Relaxed structures: amorphous SiO2/HfO2 with an oxide layer of 75% Ac and 25% Be

Each slab has the added oxide between SiO2 below and HfO2 above. Learned potentials melted, quenched and relaxed it. DFT then relaxed only its middle, for up to 12 steps.

A slab (Ac6Be2Hf24O107Si24), relaxed in r2SCAN:
163
Lattice="10.5 0 0 0 10.5 0 0 0 29" pbc="T T F"
O 8.869 8.301 5.277
O 10.175 5.834 5.399
O 0.759 0.532 5.535
O 6.502 7.397 5.525
O 6.655 10.052 5.527
O 0.396 3.266 5.58
O 6.299 2.237 5.664
O 8.28 4 5.679
O 0.887 8.255 5.839
Si 7.415 8.677 5.922
Si 10.03 7.358 5.965
Si 9.808 4.388 6.073
O 5.803 4.938 6.077
Si 6.811 3.659 6.271
Si 0.844 1.93 6.385
Si 6.358 0.833 6.509
Si 0.954 9.727 6.521
Si 6.037 6.415 6.72
O 2.39 1.992 6.948
O 4.859 0.7 7.225
O 2.43 9.941 7.189
O 7.738 0.859 7.407
O 4.779 7.23 7.362
O 9.678 7.114 7.529
O 10.159 9.803 7.543
O 10.222 1.77 7.585
O 7.6 8.695 7.564
Si 3.263 0.778 7.659
O 9.866 4.404 7.688
O 6.827 3.411 7.867
O 7.197 6.24 7.878
Si 9.21 0.554 8.054
Si 8.287 7.394 8.297
O 2.878 5.903 8.429
O 1.606 3.634 8.544
Si 0.04 3.375 8.718
O 4.265 3.652 8.686
Si 3.914 7.117 8.705
Si 2.884 4.425 9.093
O 2.864 8.284 9.101
Si 5.84 3.616 9.191
O 3.238 0.836 9.252
O 9.209 0.446 9.612
O 8.362 7.513 9.873
O 4.886 7.169 10.005
O 0.386 7.693 9.957
O 10.095 2.975 10.117
O 6.012 4.981 10.054
O 6.058 2.479 10.341
Si 1.844 8.199 10.353
O 2.677 4.625 10.683
Si 2.979 0.357 10.776
Si 9.6 7.47 10.928
O 1.755 9.74 10.861
Si 5.538 6.147 11.066
O 8.007 3.908 11.285
O 4.303 10.181 11.415
O 9.685 5.968 11.538
O 2.333 7.196 11.53
O 2.336 1.57 11.572
Ac 10.258 1.069 11.655
Si 7.016 2.691 11.69
O 7.834 1.357 12.024
Si 2.73 5.699 11.956
O 6.674 6.79 12.023
O 9.544 8.619 12.031
O 4.391 5.676 12.141
Si 9.069 4.65 12.242
O 10.127 3.605 12.812
Ac 3.763 3.015 13.003
O 6.225 3.086 13.033
O 6.409 9.855 13.022
Si 4.841 9.95 12.962
Be 7.611 0.241 13.059
O 2.087 4.95 13.186
Be 8.971 8.882 13.431
O 8.109 5.194 13.51
Si 7.229 6.586 13.542
O 4.201 0.718 13.799
O 4.039 8.762 13.753
O 8.906 10.377 13.839
O 8.151 7.762 14.147
O 1.946 2.356 14.499
Hf 0.512 3.94 14.699
O 6.146 6.356 14.732
O 1.018 9.34 14.782
Hf 2.74 10.229 14.904
O 10.421 5.826 15.024
O 2.642 6.819 15.309
O 9.455 2.847 15.381
O 4.617 3.377 15.371
Ac 7.063 3.726 15.482
Hf 4.425 7.484 15.53
Hf 0.795 7.34 15.875
Ac 9.97 0.452 16.135
O 6.147 8.901 16.082
O 3.502 9.161 16.335
Hf 3.09 2.772 16.423
Hf 7.661 7.597 16.422
O 9.448 8.428 16.441
O 2.232 0.895 16.54
O 1.531 3.981 16.493
O 7.763 5.65 17.106
O 4.857 6.614 17.236
O 7.731 0.836 17.351
O 4.68 1.024 17.539
O 0.797 6.788 17.72
Hf 6.182 9.992 17.828
O 1.087 9.581 18.006
Hf 2.917 10.18 18.128
O 7.482 8.472 18.247
O 3.429 3.383 18.313
O 9.149 3.411 18.651
Ac 1.101 4.659 18.805
O 4.529 8.982 18.764
O 6.508 3.304 18.926
Hf 7.872 4.978 18.995
Hf 8.127 1.773 19.164
Hf 4.726 2.213 19.239
Hf 4.584 6.981 19.163
Ac 9.942 8.424 19.247
O 9.576 0.552 19.643
O 6.308 0.72 19.647
O 3.054 0.905 19.673
O 9.546 5.911 19.683
O 6.257 6.015 19.71
O 2.935 6.068 19.691
O 1.034 2.123 21.336
O 4.537 2.118 21.335
O 8.042 2.122 21.34
O 1.037 7.374 21.348
O 4.539 7.369 21.345
O 8.045 7.371 21.344
O 1.041 4.846 21.544
O 4.537 4.842 21.534
O 8.042 4.845 21.539
O 1.041 10.094 21.536
O 4.542 10.091 21.53
O 8.046 10.094 21.534
Hf 2.792 0.709 21.816
Hf 6.293 0.709 21.819
Hf 9.793 0.713 21.822
Hf 2.79 5.96 21.831
Hf 6.29 5.96 21.825
Hf 9.791 5.963 21.832
Hf 1.039 3.371 22.926
Hf 4.538 3.371 22.921
Hf 8.04 3.374 22.926
Hf 1.042 8.627 22.931
Hf 4.543 8.625 22.926
Hf 8.044 8.625 22.927
O 2.787 2.078 23.287
O 6.289 2.078 23.292
O 9.789 2.08 23.297
O 6.286 4.52 23.349
O 2.792 7.332 23.302
O 6.295 7.329 23.297
O 9.791 7.333 23.306
O 2.795 9.774 23.349
O 6.293 9.772 23.347
O 2.791 4.52 23.359
O 9.789 4.522 23.358
O 9.793 9.776 23.354

A slab (Ac6Be2Hf24O107Si24), relaxed in r2SCAN:
163
Lattice="10.5 0 0 0 10.5 0 0 0 29" pbc="T T F"
O 4.819 0.511 5.124
O 2.461 5.691 5.287
O 5.513 8.206 5.276
O 7.657 6.452 5.429
O 1.726 8.403 5.391
O 7.354 10.024 5.391
O 10.147 10.12 5.364
O 2.208 0.648 5.452
O 3.628 3.132 5.478
O 5.112 5.533 5.464
O 10.402 6.494 5.658
Si 5.764 9.775 5.719
Si 3.611 1.467 5.8
Si 3.704 4.766 5.89
Si 6.106 6.777 5.867
Si 1.471 6.856 5.925
Si 1.202 9.896 5.87
Si 8.765 9.824 6.208
Si 8.962 6.721 6.399
O 8.879 8.307 6.804
O 5.441 9.821 7.326
O 8.666 0.412 7.398
O 3.866 1.414 7.401
O 8.414 3.063 7.546
O 3.632 4.993 7.511
O 1.766 6.825 7.534
O 6.324 6.992 7.473
O 1.096 9.805 7.475
O 8.94 5.704 7.679
Si 5.03 0.634 8.217
Si 7.987 1.631 8.195
O 6.371 1.542 8.268
Si 3.048 6.274 8.355
Si 8.961 4.293 8.476
O 4.09 7.516 8.554
O 0.04 3.918 8.836
Si 5.677 7.264 8.886
Si 0.408 9.253 8.886
O 0.595 7.759 9.366
O 9.241 9.377 9.388
O 2.413 5.473 9.605
O 6.637 8.412 9.552
O 4.522 0.383 9.69
O 8.616 1.597 9.713
O 5.699 5.894 9.729
O 7.963 4.495 9.769
O 1.22 10.245 9.906
Si 1.075 4.586 10.026
Si 7.993 8.903 10.274
Si 6.571 4.816 10.59
Be 0.514 7.228 10.766
O 1.687 3.418 10.973
O 5.74 3.544 11.064
O 0.391 5.692 11.058
Ac 3.909 1.986 11.23
O 7.54 10.271 11.236
Si 8.659 1.129 11.256
O 8.337 7.818 11.462
Si 0.876 9.99 11.451
O 10.008 0.334 11.716
O 0.675 8.422 11.854
O 6.851 5.706 11.961
O 2.13 0.074 12.335
O 8.208 2.165 12.339
O 6.003 8.486 12.333
Si 7.085 7.231 12.431
Si 6.514 10.019 12.713
O 5.504 0.742 12.775
Ac 1.477 4.576 13.245
O 3.77 5.37 13.658
O 2.509 2.225 13.753
Si 1.993 0.687 13.861
O 7.538 7.163 13.945
O 7.582 9.975 13.921
Ac 9.808 8.353 14.03
Ac 6.901 3.031 14.127
O 10.081 5.905 14.084
O 0.411 0.489 14.206
O 9.821 3.435 14.733
O 2.897 0.066 15.039
Si 3.884 5.178 15.25
Si 9.538 4.962 15.313
O 4.34 3.599 15.454
O 7.909 5.034 15.504
O 7.993 1.588 15.609
Hf 10.093 1.576 15.65
O 2.415 5.535 15.842
O 0.833 7.882 15.784
O 5.959 8.687 15.916
Hf 3.369 1.938 16.011
Hf 6.977 6.933 15.969
Hf 7.45 10.134 16.11
O 5.03 5.98 16.15
O 8.526 8.209 16.242
O 5.182 1.011 16.326
O 1.287 2.231 16.422
Be 1.165 6.333 16.506
O 10.409 5.307 16.618
O 9.585 10.357 16.598
Ac 3.681 8.68 16.829
Hf 0.062 8.675 17.504
O 1.576 9.905 17.82
O 6.943 6.594 17.949
O 6.957 0.02 18.003
O 3.488 2.209 17.967
O 1.409 7.058 17.959
O 6.185 3.396 18.281
Hf 5.337 1.4 18.351
Hf 5.207 5.372 18.478
O 4.224 7.206 18.698
Ac 1.3 3.451 18.785
O 4.161 10.293 18.873
O 3.386 4.846 18.959
O 9.177 8.579 19.073
O 8.893 1.755 19.294
O 8.829 5 19.44
Hf 2.45 6.668 19.65
Hf 7.761 3.346 19.661
Hf 7.962 6.866 19.674
Hf 7.987 10.326 19.713
Hf 2.341 10.361 19.661
O 1.322 1.467 20.11
O 6.459 1.463 20.14
O 6.348 5.3 20.145
O 1.131 5.298 20.206
O 1.581 8.57 20.155
O 6.864 8.625 20.188
O 2.529 3.352 21.78
O 7.782 3.353 21.798
O 2.525 6.851 21.779
O 7.777 6.856 21.797
O 2.53 10.365 21.781
O 7.785 10.362 21.798
O -0.001 3.353 21.985
O 5.256 3.355 21.99
O 5.251 6.856 21.984
O 10.497 6.852 21.981
O 0.002 10.354 21.986
O 5.257 10.357 21.989
Hf 1.117 1.605 22.267
Hf 6.371 1.606 22.284
Hf 1.113 5.103 22.264
Hf 6.367 5.105 22.28
Hf 1.111 8.603 22.262
Hf 6.366 8.606 22.281
Hf 3.776 3.354 23.371
Hf 9.034 3.35 23.381
Hf 3.775 6.854 23.368
Hf 9.031 6.851 23.38
Hf 3.779 10.358 23.369
Hf 9.036 10.353 23.381
O 2.486 1.609 23.742
O 2.482 5.106 23.737
O 2.482 8.607 23.732
O 4.926 1.605 23.803
O 7.74 1.605 23.76
O 10.183 1.602 23.801
O 4.922 5.107 23.798
O 7.735 5.104 23.754
O 10.178 5.101 23.799
O 4.921 8.605 23.8
O 7.736 8.605 23.754
O 10.179 8.599 23.796

A slab (Ac6Be2Hf24O107Si24), relaxed in r2SCAN:
163
Lattice="10.5 0 0 0 10.5 0 0 0 29" pbc="T T F"
O 3.032 5.545 5.127
O 3.666 2.724 5.203
O 1.016 7.548 5.161
O 8.821 7.913 5.428
O 10.329 9.98 5.352
O 4.324 0.111 5.588
O 6.169 8.656 5.552
O 1.853 0.997 5.735
O 9.912 2.078 5.848
O 6.963 6.157 5.792
Si 2.386 6.914 5.809
O 3.54 8.05 5.789
Si 10.304 8.427 5.83
Si 3.625 4.202 5.893
Si 3.38 1.358 6.055
Si 7.364 7.682 6.095
Si 4.714 9.126 6.133
Si 0.332 0.782 6.17
O 7.902 3.769 6.28
O 5.187 4.408 6.261
O 10.488 4.592 6.572
Si 6.7 4.818 6.638
Si 9.413 3.357 6.715
O 2.556 3.998 7.116
O 1.871 6.428 7.292
Si 1.29 4.928 7.528
O 10.494 8.426 7.46
O 3.558 1.579 7.662
O 7.48 7.823 7.695
O 4.841 9.188 7.734
O 0.295 0.471 7.774
O 6.757 5.049 8.249
O 9.469 2.91 8.276
Si 10.331 9.633 8.549
O 8.752 9.733 8.815
O 4.723 3.605 8.876
O 0.973 4.413 9.044
Si 4.075 2.114 9.1
Si 7.74 8.52 9.105
Si 5.031 9.702 9.246
Si 5.59 4.886 9.352
O 4.618 6.202 9.436
O 4.979 0.795 9.518
Si 10.052 3.673 9.59
O 6.448 9.186 9.767
O 0.603 9.551 9.972
O 3.966 8.825 10.136
O 8.289 7.438 10.164
O 3.098 2.307 10.389
O 9.394 4.854 10.375
Si 4.01 7.207 10.561
O 10.254 2.481 10.749
O 6.246 4.648 10.801
O 7.567 2.352 11.124
O 9.022 0.183 11.212
O 2.551 7.004 11.155
Si 10.361 9.806 11.433
Si 9.016 1.77 11.585
Si 6.553 3.429 11.801
O 5.024 7.12 11.823
Si 8.571 7.499 11.763
Ac 0.703 5.527 11.933
O 10.005 8.281 11.915
Si 3.491 2.501 11.992
O 5.133 2.655 12.081
O 7.379 8.315 12.481
O 2.764 3.823 12.633
O 8.852 6.178 12.582
O 0.778 10.417 12.579
Ac 2.835 9.24 12.76
O 3.057 1.245 12.88
Si 5.993 7.665 13.014
O 9.158 1.845 13.183
O 7.085 3.793 13.264
O 5.202 9.002 13.511
O 0.02 4.478 13.927
O 6.173 6.464 14.048
Ac 0.954 2.367 14.245
O 2.159 7.024 14.308
Ac 7.111 1.754 14.629
Ac 4.006 5.175 14.642
Ac 8.431 5.347 14.759
Be 5.229 9.379 14.973
O 4.817 0.376 15.212
O 2.547 9.501 15.37
O 5.829 3.465 15.689
O 2.418 3.86 15.697
O 9.814 7.667 15.796
O 8.99 2.744 15.899
Hf 1.317 7.821 15.909
O 5.51 8.357 15.991
Si 3.438 0.18 16.079
O 2.473 1.439 16.333
O 1.397 6.506 17.33
Hf 2.556 3.243 17.545
O 7.696 4.646 17.508
O 4.18 4.824 17.461
O 0.553 9.344 17.503
O 7.677 9.803 17.478
O 4.081 10.156 17.509
O 7.458 7.259 17.568
Hf 9.169 8.34 17.597
Hf 5.864 3.571 17.658
Hf 9.165 3.159 17.823
O 0.568 3.873 17.764
Hf 5.764 8.484 17.871
O 3.868 7.691 18.121
O 7.215 2.114 18.213
O 4.405 2.308 18.271
O 9.622 1.405 18.712
O 2.053 1.522 18.939
O 9.55 6.86 18.941
Hf 0.733 5.604 19.04
Be 2.671 8.105 18.97
Hf 0.63 0.097 19.059
Hf 7.752 0.422 19.101
Hf 7.641 5.893 19.129
Hf 3.881 0.646 19.187
Hf 4.077 5.927 19.19
O 5.879 6.999 19.413
O 2.477 4.362 19.484
O 5.845 10.005 19.486
O 9.284 4.397 19.599
O 5.905 4.479 19.559
O 2.421 9.531 19.596
O 9.315 9.539 19.577
O 2.247 6.875 19.744
O 0.609 0.296 21.243
O 4.117 0.298 21.238
O 7.619 0.292 21.247
O 0.606 5.543 21.243
O 4.115 5.543 21.239
O 7.611 5.542 21.243
O 0.61 3.019 21.432
O 4.113 3.022 21.432
O 7.61 3.014 21.432
O 0.614 8.271 21.435
O 4.118 8.273 21.423
O 7.62 8.268 21.434
Hf 2.36 4.139 21.725
Hf 5.864 4.139 21.726
Hf 9.359 4.138 21.725
Hf 2.367 9.39 21.721
Hf 5.87 9.391 21.721
Hf 9.367 9.391 21.732
Hf 0.612 1.554 22.824
Hf 4.114 1.556 22.822
Hf 7.612 1.554 22.828
Hf 0.611 6.805 22.824
Hf 4.114 6.808 22.816
Hf 7.613 6.803 22.825
O 2.368 0.266 23.189
O 5.864 0.267 23.191
O 9.367 0.265 23.204
O 2.362 5.518 23.189
O 5.864 5.517 23.195
O 9.361 5.514 23.195
O 2.367 7.957 23.246
O 5.862 7.958 23.247
O 2.361 2.707 23.252
O 5.862 2.708 23.256
O 9.361 2.706 23.253
O 9.364 7.956 23.26

A slab (Ac6Be2Hf24O107Si24), relaxed in r2SCAN:
163
Lattice="10.5 0 0 0 10.5 0 0 0 30" pbc="T T F"
O 9.397 2.346 5.494
O 0.727 4.237 5.527
O 8.346 4.826 5.501
Si 9.644 3.925 5.896
O 1.41 1.772 5.963
O 10.32 10.194 5.985
O 6.551 6.678 6.107
O 3.377 3.662 6.171
Si 10.37 1.303 6.28
Si 1.814 3.294 6.374
O 2.364 9.515 6.489
Si 7.235 5.285 6.617
O 4.699 8.564 6.713
O 6.019 4.172 6.762
Si 0.819 9.331 6.939
O 4.219 6.012 7.032
Si 5.361 7.169 7.099
Si 4.443 4.417 7.155
O 0.429 7.787 7.268
O 9.6 4.135 7.482
Si 3.451 9.07 7.617
O 9.992 1.498 7.861
O 1.483 3.366 7.972
O 7.773 5.666 8.127
O 0.869 9.965 8.439
O 2.749 7.837 8.454
Si 0.24 4.218 8.601
Si 1.226 7.245 8.616
O 5.928 7.349 8.627
O 4.053 10.207 8.62
O 4.112 3.984 8.68
O 0.948 5.666 8.712
Si 10.428 0.563 9.115
Si 7.227 6.665 9.287
O 8.151 7.945 9.635
O 9.085 10.421 9.741
O 6.445 10.082 9.889
O 10.461 3.707 10.063
O 0.755 7.699 10.111
Si 4.826 10.114 10.064
O 0.752 1.272 10.334
Si 3.966 3.976 10.27
Si 7.902 9.44 10.297
O 6.928 5.774 10.605
O 5.48 3.493 10.735
O 2.558 3.231 10.779
O 3.853 5.465 10.919
O 4.374 8.759 10.855
O 4.253 0.846 10.976
Si 0.973 2.786 10.956
Si 6.704 4.376 11.407
O 8.154 3.712 11.638
Si 0.979 7.527 11.706
O 8.092 9.26 11.865
O 1.711 6.14 12.192
O 2.022 8.742 12.155
Si 3.662 8.681 12.306
O 0.144 2.866 12.357
Si 3.299 5.832 12.403
O 10.131 7.794 12.488
Si 3.853 0.999 12.567
Be 8.611 7.997 12.58
Si 9.045 3.089 12.901
O 6.124 4.616 12.914
O 3.986 7.218 12.95
O 2.354 1.386 12.978
Ac 10.355 0.063 13.139
O 8.467 1.622 13.19
O 4.864 2.139 13.165
O 4.103 9.979 13.166
O 3.644 4.611 13.428
Si 4.987 3.682 13.674
O 7.811 7.433 13.751
O 9.046 3.961 14.254
Be 1.856 1.929 14.439
O 8.824 9.725 14.786
O 0.5 1.388 14.869
Si 7.671 8.611 14.895
O 6.258 9.413 14.918
O 5.635 3.559 15.135
O 2.47 2.903 15.396
Ac 7.394 5.501 15.436
Ac 7.175 1.18 15.47
O 7.609 7.784 16.287
Ac 0.124 3.339 16.465
O 5.433 0.511 17.047
Ac 3.946 3.764 16.983
O 9.03 5.304 17.085
Ac 5.331 8.508 17.062
O 8.818 1.605 17.201
O 5.56 5.875 17.244
O 1.775 4.961 17.467
O 6.316 2.642 18.682
O 0.49 2.17 18.828
Hf 8.951 6.269 18.817
O 0.266 7.341 18.836
O 3.586 10.03 18.807
O 0.283 10.114 18.83
O 3.542 2.119 18.908
O 3.681 7.342 18.882
O 7.049 7.576 18.918
Hf 5.362 0.827 19.027
Hf 9.139 0.814 18.987
O 7.288 10.411 18.976
O 3.825 4.876 19.133
Hf 1.921 5.946 19.173
Hf 1.98 0.668 19.34
Hf 5.569 5.979 19.381
O 7.466 5.052 19.549
O 10.233 4.915 19.57
Hf 6.98 3.307 20.415
Hf 0.186 8.615 20.44
Hf 0.316 3.313 20.492
Hf 3.722 3.398 20.538
Hf 3.671 8.615 20.462
Hf 7.273 8.842 20.486
O 5.412 9.752 20.487
O 8.886 2.263 20.601
O 1.965 4.48 20.649
O 9.048 9.875 20.662
O 8.938 7.315 20.84
O 1.935 9.777 20.776
O 5.379 1.94 20.946
O 5.429 4.512 20.887
O 1.915 7.249 20.927
O 1.948 1.95 20.965
O 5.367 7.261 20.962
O 0.161 3.141 22.587
O 3.667 3.137 22.585
O 7.167 3.139 22.586
O 0.159 8.393 22.599
O 3.666 8.389 22.597
O 7.168 8.391 22.598
O 0.168 0.613 22.785
O 3.668 0.61 22.782
O 7.169 0.611 22.785
O 0.169 5.866 22.793
O 3.669 5.864 22.789
O 7.17 5.864 22.79
Hf 1.918 1.726 23.068
Hf 5.42 1.726 23.068
Hf 8.918 1.729 23.071
Hf 1.919 6.979 23.082
Hf 5.421 6.978 23.082
Hf 8.918 6.982 23.085
Hf 0.169 4.39 24.174
Hf 3.669 4.388 24.171
Hf 7.17 4.388 24.173
Hf 0.167 9.646 24.181
Hf 3.669 9.644 24.177
Hf 7.169 9.643 24.18
O 1.918 3.096 24.539
O 5.418 3.095 24.54
O 8.917 3.096 24.546
O 1.92 0.291 24.599
O 5.417 0.291 24.6
O 8.919 0.293 24.602
O 1.922 5.536 24.605
O 5.419 5.535 24.604
O 8.92 5.537 24.606
O 1.916 8.35 24.552
O 5.418 8.348 24.554
O 8.916 8.35 24.56

A slab (Ac6Be2Hf24O107Si24), relaxed in r2SCAN:
163
Lattice="10.5 0 0 0 10.5 0 0 0 29" pbc="T T F"
O 9.19 0.723 5.116
O 6.332 1.3 5.096
O 3.861 0.31 5.259
O 1.359 10.039 5.342
O 3.289 8.157 5.522
O 3.444 5.372 5.675
Si 7.74 1.018 5.87
Si 4.929 1.329 5.949
Si 2.856 9.693 5.905
Si 10.483 0.13 5.987
O 4.402 2.863 6.029
Si 3.821 6.833 6.302
O 5.456 6.79 6.319
Si 3.469 4.04 6.625
O 7.414 4.981 6.588
O 1.947 3.514 6.674
O 8.003 7.577 6.685
O 7.447 10.14 6.652
O 9.841 3.925 6.823
O 0.426 1.409 6.857
O 7.867 2.301 6.856
O 9.927 9.384 6.861
Si 6.879 6.454 7.013
Si 0.567 2.962 7.249
Si 8.284 3.799 7.284
Si 8.409 9.022 7.29
O 5.157 0.792 7.483
O 3.045 9.826 7.535
O 3.082 6.84 7.78
O 3.98 4.497 8.13
O 5.314 8.679 8.303
Si 4.472 10.071 8.308
O 6.716 6.516 8.633
O 0.556 2.949 8.867
O 8.104 3.951 8.876
O 8.279 9.181 8.882
Si 3.454 5.82 8.984
Si 5.747 7.562 9.403
O 4.527 6.636 9.921
O 4.346 10.4 9.856
O 2.213 5.516 9.983
O 2.491 1.697 10.071
Si 1.016 2.318 10.262
Si 7.678 3.734 10.418
Si 8.115 8.803 10.437
O 6.099 3.548 10.647
O 6.516 8.366 10.602
O 0.049 1.139 10.804
Si 3.507 0.773 10.911
O 9.018 7.544 10.88
O 8.285 2.33 10.959
O 8.239 5.005 11.219
O 3.735 3.968 11.314
O 8.35 10.16 11.319
O 1.109 3.536 11.358
Si 2.305 4.649 11.361
Si 9.109 1.098 11.549
O 4.604 1.589 11.765
Si 5.05 3.183 11.843
O 2.708 10.23 11.816
Si 8.587 6.381 11.992
O 1.907 7.898 12.727
O 2.197 5.393 12.796
O 7.38 7.068 12.833
Si 2.065 9.463 13.097
O 9.281 1.337 13.156
O 9.667 6.092 13.164
O 5.479 3.54 13.315
O 0.547 9.947 13.364
Ac 5.682 9.032 13.491
Si 2.627 6.782 13.639
O 4.226 6.979 13.673
Si 0.045 0.787 14.133
O 1.241 1.849 14.229
O 3.088 9.621 14.311
Hf 8.504 7.083 14.684
O 5.522 0.487 14.774
Ac 0.715 4.225 14.77
O 7.634 8.836 14.919
O 2.099 6.422 15.128
Ac 4.926 5.027 15.151
O 7.311 5.762 15.379
O 9.855 0.462 15.527
Ac 7.558 1.408 15.595
Ac 3.392 1.116 15.737
O 10.133 6.986 15.838
O 2.931 3.61 15.891
O 9.23 3.728 15.975
O 6.52 3.537 16.217
Be 7.844 4.545 16.22
Be 1.071 6.62 16.447
Ac 9.823 9.12 17.237
O 0.996 5.15 17.355
O 1.627 10.426 17.528
O 7.642 10.39 17.581
O 4.595 4.963 17.744
O 1.44 7.639 17.653
O 4.518 10.234 17.73
O 4.486 2.406 17.843
O 1.028 2.589 17.819
O 7.979 4.943 17.823
O 7.785 7.703 17.817
O 4.563 7.724 17.857
O 8.054 2.423 17.992
Hf 2.781 3.792 17.991
Hf 9.758 3.707 18.086
Hf 6.249 8.988 18.233
Hf 6.253 3.724 18.264
Hf 2.902 9.017 18.288
O 9.862 0.034 19.238
Hf 1.095 1.126 19.297
Hf 0.996 6.417 19.33
Hf 8.072 6.411 19.326
Hf 8.08 0.997 19.384
Hf 4.536 1.084 19.41
O 2.717 5.237 19.428
Hf 4.543 6.324 19.357
O 9.863 5.182 19.459
O 6.28 5.232 19.641
O 2.797 2.496 19.743
O 9.834 7.67 19.73
O 6.267 10.397 19.693
O 6.234 2.427 19.833
O 9.835 2.48 19.808
O 2.824 10.422 19.754
O 2.793 7.722 19.857
O 6.26 7.729 19.851
O 1.047 1.32 21.475
O 4.543 1.321 21.477
O 8.046 1.32 21.476
O 1.047 6.571 21.479
O 4.544 6.57 21.48
O 8.043 6.572 21.48
O 1.044 3.842 21.668
O 4.545 3.843 21.672
O 8.045 3.843 21.671
O 1.044 9.092 21.67
O 4.547 9.095 21.669
O 8.043 9.092 21.674
Hf 2.794 2.724 21.961
Hf 6.294 2.725 21.961
Hf 9.794 2.724 21.96
Hf 2.795 7.975 21.963
Hf 6.293 7.973 21.966
Hf 9.794 7.974 21.965
Hf 1.045 0.059 23.057
Hf 4.546 0.059 23.058
Hf 8.045 0.058 23.059
Hf 1.045 5.308 23.058
Hf 4.544 5.308 23.061
Hf 8.045 5.308 23.059
O 2.793 1.348 23.433
O 6.295 1.343 23.428
O 9.794 1.344 23.429
O 2.794 6.599 23.436
O 6.292 6.594 23.436
O 9.795 6.595 23.433
O 2.792 4.157 23.487
O 6.295 4.153 23.49
O 9.795 4.155 23.488
O 2.796 9.409 23.486
O 6.294 9.402 23.495
O 9.795 9.405 23.491

A slab (Ac6Be2Hf24O107Si24), relaxed in r2SCAN:
163
Lattice="10.5 0 0 0 10.5 0 0 0 29" pbc="T T F"
O 3.067 4.83 5.047
O 4.667 7.1 5.115
O 5.625 4.54 5.167
O 2.52 8.545 5.242
O 5.421 1.825 5.427
O 1.335 2.779 5.456
O 0.708 10.421 5.499
Si 4.436 5.567 5.561
O 0.04 7.7 5.576
O 4.965 9.688 5.559
O 9.241 5.176 5.687
O 3.071 0.876 5.948
O 7.597 3.036 5.926
Si 4.02 8.399 5.851
Si 5.995 3.208 6.032
Si 1.106 8.886 5.959
Si 1.522 1.25 6.062
Si 2.011 4.146 6.089
Si 4.64 0.647 6.193
Si 10.241 6.297 6.355
O 1.077 5.396 6.543
Si 8.636 4.002 6.657
O 4.352 5.691 7.182
O 9.753 3.099 7.398
O 2.792 3.655 7.442
O 3.855 8.33 7.481
O 1.115 1.322 7.607
O 5.402 3.393 7.556
O 1.316 8.785 7.586
O 5.012 0.699 7.777
O 7.817 4.798 7.813
O 9.558 6.74 7.774
Si 4.153 4.334 8.041
Si 10.461 2.067 8.415
Si 2.661 8.774 8.503
Si 8.626 5.834 8.742
Si 4.29 0.638 9.207
O 9.373 1.342 9.26
O 3.405 1.926 9.399
O 3.165 9.996 9.366
O 0.941 2.967 9.511
O 2.315 7.518 9.486
O 3.581 4.357 9.608
O 7.692 6.829 9.622
O 9.481 4.996 9.809
Si 2.509 3.095 9.935
O 5.404 0.609 10.349
O 5.981 8.544 10.377
O 7.936 10.321 10.47
Si 9.215 0.757 10.767
Si 6.614 7.1 10.798
O 5.525 5.959 10.857
Si 6.428 9.993 10.904
Si 1.891 7.269 11.017
O 0.063 10.346 11.001
O 0.36 7.758 11.352
O 2.431 2.993 11.588
O 1.956 5.762 11.552
Ac 10.224 4.312 11.82
O 2.918 8.262 11.836
O 9.137 1.869 11.928
Si 10.495 9.14 12.094
O 3.01 0.489 12.449
Ac 4.209 4.975 12.449
O 7.235 7.342 12.394
O 6.421 9.994 12.496
O 9.11 9.28 12.836
Si 2.576 1.996 12.947
Si 2.738 9.434 12.935
Be 7.569 9.026 13.114
O 1.119 9.433 13.286
O 8.844 5.391 13.373
O 6.171 5.133 13.585
Si 7.43 6.116 13.643
O 1.219 2.114 13.81
O 3.816 2.64 13.764
O 3.758 9.101 14.111
Ac 5.477 0.589 14.54
Ac 9.456 0.917 14.476
O 7.493 9.572 14.589
O 7.358 6.931 15.048
O 7.112 2.09 15.551
Be 3.263 9.404 15.571
O 3.543 0.365 15.89
O 9.721 7.667 16.229
O 2.424 8.351 16.227
Hf 7.76 8.499 16.224
O 0.696 0.393 16.322
O 9.392 3.044 16.305
Ac 2.311 2.262 16.371
O 1.893 4.985 16.421
O 8.941 10.178 16.622
Si 7.816 2.947 16.695
Hf 0.68 8.873 16.796
O 6.156 9.678 16.877
O 7.257 4.404 17.198
Ac 9.917 5.399 17.257
Hf 2.688 5.805 17.982
O 7.82 1.986 18.135
O 7.544 7.144 18.097
Hf 9.761 0.695 18.159
O 4.745 1.618 18.181
O 4.491 6.979 18.214
O 1.097 7.209 18.185
O 0.732 2.108 18.282
O 4.238 4.412 18.37
Hf 6.303 0.289 18.469
Hf 6.046 5.603 18.466
O 0.333 9.613 18.718
O 1.452 4.656 18.995
O 8.19 9.954 19.047
O 9.402 4.136 19.495
Hf 4.555 2.815 19.69
O 5.882 9.258 19.705
O 6.302 4.083 19.779
Hf 7.787 8.171 19.84
O 2.784 9.24 19.773
Hf 4.293 8.064 19.933
Hf 1.085 8.17 19.948
Hf 0.798 3.11 19.954
Hf 7.951 2.977 20.057
O 6.22 1.558 20.296
O 9.608 1.602 20.259
O 2.687 2.326 20.29
O 2.66 6.715 20.282
O 6.182 6.71 20.263
O 9.621 7.388 20.275
O 0.904 4.944 21.88
O 4.402 4.942 21.882
O 7.901 4.943 21.88
O 0.903 10.194 21.878
O 4.402 10.193 21.88
O 7.903 10.193 21.877
O 0.904 2.221 22.073
O 4.404 2.22 22.074
O 7.903 2.22 22.073
O 0.904 7.471 22.074
O 4.403 7.469 22.077
O 7.904 7.47 22.073
Hf 2.653 1.107 22.363
Hf 6.153 1.107 22.362
Hf 9.654 1.108 22.362
Hf 2.652 6.356 22.366
Hf 6.153 6.356 22.365
Hf 9.654 6.357 22.364
Hf 0.904 3.692 23.463
Hf 4.404 3.692 23.464
Hf 7.903 3.692 23.463
Hf 0.904 8.944 23.463
Hf 4.404 8.943 23.464
Hf 7.904 8.943 23.461
O 2.651 4.987 23.84
O 6.153 4.988 23.839
O 9.653 4.986 23.836
O 2.651 10.238 23.837
O 6.154 10.238 23.836
O 9.652 10.237 23.834
O 2.654 2.545 23.888
O 6.153 2.547 23.888
O 9.653 2.545 23.887
O 2.653 7.796 23.889
O 6.155 7.798 23.887
O 9.653 7.796 23.888
